Relaxed surfaces of Ni3S4 (Fd-3m)

Miller indices refer to the conventional cell with roughly a = 9.5 Å. A slab's termination, or an adsorbate's site, needn't be the most stable one. Unless it was free, the lattice is the bulk crystal's, which may come from another functional.

A (100) slab (24 Ni and 32 S atoms), relaxed in RPBE:
56
Lattice="9.5533 0 0 0 9.5533 0 0 0 23.5333" pbc="T T F"
S 0.155 2.529 7.715
S 7.015 9.389 7.726
S 2.565 0.105 8.054
S 4.6 2.256 8.057
S 7.284 4.94 8.054
S 9.436 6.974 8.057
S 2.168 4.542 8.192
S 4.998 7.372 8.188
Ni 4.81 0.042 8.313
Ni 2.355 2.32 8.313
Ni 9.499 4.729 8.313
Ni 7.221 7.185 8.313
Ni 8.363 1.184 8.839
Ni 5.953 3.588 9.207
Ni 1.213 8.328 9.207
S 9.461 0.081 10.487
S 7.26 2.282 10.487
Ni 2.37 4.744 10.489
S 4.672 4.869 10.474
S 2.495 7.047 10.474
Ni 4.797 7.172 10.485
S 2.278 2.454 10.557
S 0.079 4.652 10.557
S 7.087 7.263 10.556
S 4.889 9.462 10.556
Ni 0.021 2.395 10.731
Ni 7.146 9.52 10.72
Ni 3.584 1.18 11.747
Ni 8.359 5.958 11.747
Ni 4.797 4.743 12.767
Ni 2.369 7.171 12.767
S 4.857 2.487 12.938
S 7.054 4.685 12.939
S 0.113 7.231 12.938
S 2.311 9.428 12.939
S 7.272 0.093 13.016
S 9.449 2.27 13.022
Ni 7.147 2.395 13.008
S 2.483 4.858 13.006
S 4.683 7.058 13.005
Ni 0.021 9.521 13.008
Ni 1.177 3.551 14.287
Ni 5.991 8.366 14.284
Ni 3.584 5.958 14.655
Ni 4.723 2.409 15.18
Ni 7.132 4.82 15.182
Ni 0.035 7.097 15.18
Ni 2.445 9.506 15.182
S 6.944 2.598 15.306
S 0.223 9.318 15.306
S 4.661 0.164 15.437
S 2.508 2.198 15.437
S 9.377 4.883 15.437
S 7.343 7.035 15.437
S 4.93 4.613 15.777
S 2.238 7.304 15.777

A (100) slab with H added as an adsorbate (1 H, 24 Ni and 32 S atoms), relaxed in RPBE with the first 29 atoms held:
57
Lattice="9.5533 0 0 0 9.5533 0 0 0 23.5333" pbc="T T F"
S 0.155 2.529 6.465
S 7.015 9.389 6.476
S 2.565 0.105 6.804
S 4.6 2.256 6.807
S 7.284 4.94 6.804
S 9.436 6.974 6.807
S 2.168 4.542 6.942
S 4.998 7.372 6.938
Ni 4.81 0.042 7.063
Ni 2.355 2.32 7.063
Ni 9.499 4.729 7.063
Ni 7.221 7.185 7.063
Ni 8.363 1.184 7.589
Ni 5.953 3.588 7.957
Ni 1.213 8.328 7.957
S 9.461 0.081 9.237
S 7.26 2.282 9.237
Ni 2.37 4.744 9.239
S 4.672 4.869 9.224
S 2.495 7.047 9.224
Ni 4.797 7.172 9.235
S 2.278 2.454 9.307
S 0.079 4.652 9.307
S 7.087 7.263 9.306
S 4.889 9.462 9.306
Ni 0.021 2.395 9.481
Ni 7.146 9.52 9.47
Ni 3.584 1.18 10.497
Ni 8.359 5.958 10.497
Ni 4.787 4.748 11.513
Ni 2.367 7.177 11.502
S 4.848 2.49 11.698
S 7.041 4.691 11.694
S 2.491 4.854 11.717
S 0.114 7.24 11.692
S 2.314 9.432 11.697
Ni 0.021 9.528 11.744
S 7.264 0.103 11.767
S 9.455 2.266 11.753
Ni 7.141 2.405 11.775
S 4.674 7.066 11.77
Ni 1.253 3.499 12.957
Ni 5.982 8.381 13.041
Ni 3.554 5.967 13.397
Ni 4.705 2.413 13.947
Ni 2.446 9.514 13.946
Ni 7.071 4.834 13.98
Ni 0.034 7.142 13.976
S 0.223 9.328 14.043
S 6.919 2.613 14.084
S 4.655 0.172 14.204
S 2.499 2.2 14.248
S 9.4 4.862 14.159
S 7.329 7.052 14.198
S 4.901 4.628 14.535
S 2.238 7.317 14.58
H 0.053 4.608 15.479

A (100) slab with H added as an adsorbate (1 H, 24 Ni and 32 S atoms), relaxed in RPBE with the first 29 atoms held:
57
Lattice="9.5533 0 0 0 9.5533 0 0 0 23.5333" pbc="T T F"
S 0.155 2.529 6.465
S 7.015 9.389 6.476
S 2.565 0.105 6.804
S 4.6 2.256 6.807
S 7.284 4.94 6.804
S 9.436 6.974 6.807
S 2.168 4.542 6.942
S 4.998 7.372 6.938
Ni 4.81 0.042 7.063
Ni 2.355 2.32 7.063
Ni 9.499 4.729 7.063
Ni 7.221 7.185 7.063
Ni 8.363 1.184 7.589
Ni 5.953 3.588 7.957
Ni 1.213 8.328 7.957
S 9.461 0.081 9.237
S 7.26 2.282 9.237
Ni 2.37 4.744 9.239
S 4.672 4.869 9.224
S 2.495 7.047 9.224
Ni 4.797 7.172 9.235
S 2.278 2.454 9.307
S 0.079 4.652 9.307
S 7.087 7.263 9.306
S 4.889 9.462 9.306
Ni 0.021 2.395 9.481
Ni 7.146 9.52 9.47
Ni 3.584 1.18 10.497
Ni 8.359 5.958 10.497
Ni 4.806 4.749 11.539
Ni 2.349 7.184 11.5
S 9.458 2.255 11.741
S 4.865 2.487 11.69
S 7.075 4.705 11.748
S 2.502 4.845 11.679
S 2.299 9.425 11.681
Ni 0.01 9.513 11.723
S 7.255 0.107 11.759
Ni 7.147 2.411 11.768
S 4.66 7.066 11.758
S 0.089 7.213 11.752
Ni 1.473 3.282 12.747
Ni 5.948 8.404 13.007
Ni 3.496 5.979 13.381
Ni 4.731 2.39 13.941
Ni 2.432 9.496 13.937
H 0.372 4.263 13.994
Ni 7.032 4.885 14.038
S 0.199 9.373 14.016
S 6.947 2.638 14.071
Ni 9.491 7.185 14.052
S 4.644 0.162 14.201
S 7.245 7.107 14.215
S 2.531 2.167 14.283
S 4.846 4.617 14.444
S 2.183 7.319 14.544
S 9.139 5.098 14.82
